Relaxed structures: P4/mmm NbRu(101) on I4/mcm CsN3(112)

4 cells of NbRu(101) on 1 of CsN3(112), with [010] along [11-1]; the film is strained by +0.8% and +0.1% in the plane and −0.5% along its normal. The learned potential PET-MAD placed the film on the substrate, for up to three pairs of terminations. DFT then relaxed up to 6 Å on each side of the interface, with the rest of the substrate held and the rest of the film rigid, and the same atoms of each slab alone.

The interface (12 Cs, 36 N, 24 Nb and 24 Ru atoms), relaxed in r2SCAN+rVV10:
96
Lattice="6.0835 0 0 0 9.1874 0 0 0 43.2" pbc="T T F"
N 1.762 2.308 6.621
Cs 3.72 4.632 6.685
N 0.679 8.072 6.739
Cs 3.716 9.162 6.678
N 0.687 5.718 6.776
N 0.681 6.895 6.759
N 0.664 2.306 7.021
N 5.645 2.303 7.442
N 4.2 6.898 8.905
Cs 0.305 0.021 9.73
N 3.351 1.113 9.714
N 3.346 2.288 9.704
N 3.343 3.464 9.706
Cs 0.301 4.58 9.739
N 3.346 6.897 9.715
N 2.493 6.895 10.524
N 0.867 2.297 11.997
Cs 3.015 0 12.773
N 6.057 2.297 12.773
Cs 3.015 4.594 12.773
N 6.057 5.707 12.773
N 6.057 6.891 12.773
N 6.057 8.074 12.773
N 5.163 2.297 13.549
N 3.482 6.891 15.008
Cs 5.63 0 15.784
N 2.588 1.113 15.784
N 2.588 2.297 15.784
N 2.588 3.481 15.784
Cs 5.63 4.594 15.784
N 2.588 6.891 15.784
N 1.694 6.891 16.56
N 0.093 2.318 17.887
Cs 2.116 0.084 18.671
N 5.312 2.299 18.694
N 5.235 5.711 18.813
N 5.18 6.889 18.824
N 5.127 8.067 18.846
Cs 2.22 4.48 18.93
N 4.454 2.279 19.493
N 1.579 2.129 20.98
N 0.918 1.997 21.931
Cs 4.017 9.162 21.914
Cs 5.211 4.755 21.983
N 0.218 1.867 22.872
N 2.547 5.916 23.075
N 1.561 5.546 23.955
N 4.92 7.426 24.098
Nb 3.269 6.531 24.811
Nb 0.225 1.914 25.027
Nb 0.243 6.565 25.116
Ru 1.715 4.021 25.345
Nb 3.26 1.947 25.359
Ru 4.777 4.182 25.475
Ru 1.768 8.883 25.498
Ru 4.787 8.995 25.452
Nb 3.248 4.358 27.428
Ru 1.738 1.977 27.51
Ru 4.8 1.95 27.512
Nb 0.218 4.25 27.462
Ru 1.766 6.555 27.521
Ru 4.823 6.573 27.537
Nb 3.276 8.779 27.5
Nb 0.238 8.873 27.509
Ru 1.75 4.242 29.619
Ru 4.78 4.239 29.61
Ru 1.754 8.854 29.65
Ru 4.791 8.842 29.656
Nb 0.231 1.946 29.845
Nb 3.27 1.946 29.806
Nb 0.225 6.517 29.799
Nb 3.269 6.513 29.834
Ru 1.75 1.385 31.992
Ru 4.792 1.385 31.992
Nb 0.23 3.682 31.992
Nb 3.271 3.682 31.992
Ru 1.75 5.978 31.992
Ru 4.792 5.978 31.992
Nb 0.23 8.275 31.992
Nb 3.271 8.275 31.992
Nb 0.232 1.307 34.23
Nb 3.273 1.307 34.23
Nb 0.232 5.9 34.23
Nb 3.273 5.9 34.23
Ru 1.748 3.588 34.312
Ru 4.79 3.588 34.312
Ru 1.748 8.182 34.312
Ru 4.79 8.182 34.312
Ru 1.757 1.288 36.289
Ru 4.799 1.288 36.289
Ru 1.757 5.882 36.289
Ru 4.799 5.882 36.289
Nb 0.231 3.602 36.517
Nb 3.272 3.602 36.517
Nb 0.231 8.195 36.517
Nb 3.272 8.195 36.517

The slab of I4/mcm CsN3(112) alone (12 Cs and 36 N atoms), relaxed in r2SCAN+rVV10:
48
Lattice="6.0835 0 0 0 9.1874 0 0 0 28.8" pbc="T T F"
N 1.762 2.308 6.769
Cs 3.72 4.632 6.833
Cs 3.716 9.162 6.826
N 0.687 5.718 6.923
N 0.681 6.895 6.907
N 0.679 8.072 6.886
N 0.664 2.306 7.169
N 5.645 2.303 7.589
N 4.2 6.898 9.053
Cs 0.305 0.021 9.878
N 3.351 1.113 9.861
N 3.346 2.288 9.852
N 3.343 3.464 9.853
Cs 0.301 4.58 9.887
N 3.346 6.897 9.863
N 2.493 6.895 10.671
N 0.867 2.297 12.144
Cs 3.015 0 12.92
N 6.057 2.297 12.92
Cs 3.015 4.594 12.92
N 6.057 5.707 12.92
N 6.057 6.891 12.92
N 6.057 8.074 12.92
N 5.163 2.297 13.696
N 3.482 6.891 15.156
Cs 5.63 0 15.932
N 2.588 1.113 15.932
N 2.588 2.297 15.932
N 2.588 3.481 15.932
Cs 5.63 4.594 15.932
N 2.588 6.891 15.932
N 1.694 6.891 16.708
N 0.084 2.294 18.174
N 5.303 2.291 18.972
Cs 2.239 4.618 18.963
N 5.281 5.701 18.965
N 5.282 6.879 18.961
N 5.281 8.056 18.956
Cs 2.24 9.157 18.965
N 4.435 2.288 19.771
N 3.021 6.883 21.248
N 1.909 6.876 21.649
N 1.88 2.269 21.93
N 1.86 3.448 21.915
Cs 4.951 0.021 21.954
N 1.898 1.09 21.95
Cs 4.929 4.544 21.959
N 0.801 6.868 22.027

The strained slab of P4/mmm NbRu(101) alone (24 Nb and 24 Ru atoms), relaxed in r2SCAN+rVV10:
48
Lattice="6.0835 0 0 0 9.1874 0 0 0 25.6" pbc="T T F"
Nb 0.153 2.065 7.138
Nb 3.195 2.065 7.139
Nb 0.153 6.657 7.138
Nb 3.195 6.657 7.138
Ru 1.674 4.375 7.374
Ru 4.716 4.379 7.374
Ru 1.674 8.973 7.373
Ru 4.716 8.969 7.373
Ru 1.673 2.113 9.287
Ru 4.715 2.113 9.286
Ru 1.673 6.707 9.286
Ru 4.715 6.707 9.287
Nb 0.153 4.359 9.49
Nb 3.195 4.359 9.49
Nb 0.153 8.952 9.487
Nb 3.195 8.952 9.487
Nb 0.15 1.579 11.591
Nb 3.192 1.579 11.59
Nb 0.15 6.173 11.591
Nb 3.192 6.173 11.591
Ru 1.672 3.81 11.83
Ru 4.714 3.809 11.83
Ru 1.672 8.405 11.829
Ru 4.714 8.405 11.829
Ru 1.671 1.468 13.931
Ru 4.713 1.468 13.931
Nb 0.15 3.765 13.931
Nb 3.192 3.765 13.931
Ru 1.671 6.062 13.931
Ru 4.713 6.062 13.931
Nb 0.15 8.359 13.931
Nb 3.192 8.359 13.931
Nb 0.152 1.39 16.169
Nb 3.194 1.39 16.169
Nb 0.152 5.984 16.169
Nb 3.194 5.984 16.169
Ru 1.669 3.671 16.251
Ru 4.711 3.671 16.251
Ru 1.669 8.265 16.251
Ru 4.711 8.265 16.251
Ru 1.678 1.372 18.227
Ru 4.72 1.372 18.227
Ru 1.678 5.965 18.227
Ru 4.72 5.965 18.227
Nb 0.151 3.685 18.455
Nb 3.193 3.685 18.455
Nb 0.151 8.279 18.455
Nb 3.193 8.279 18.455
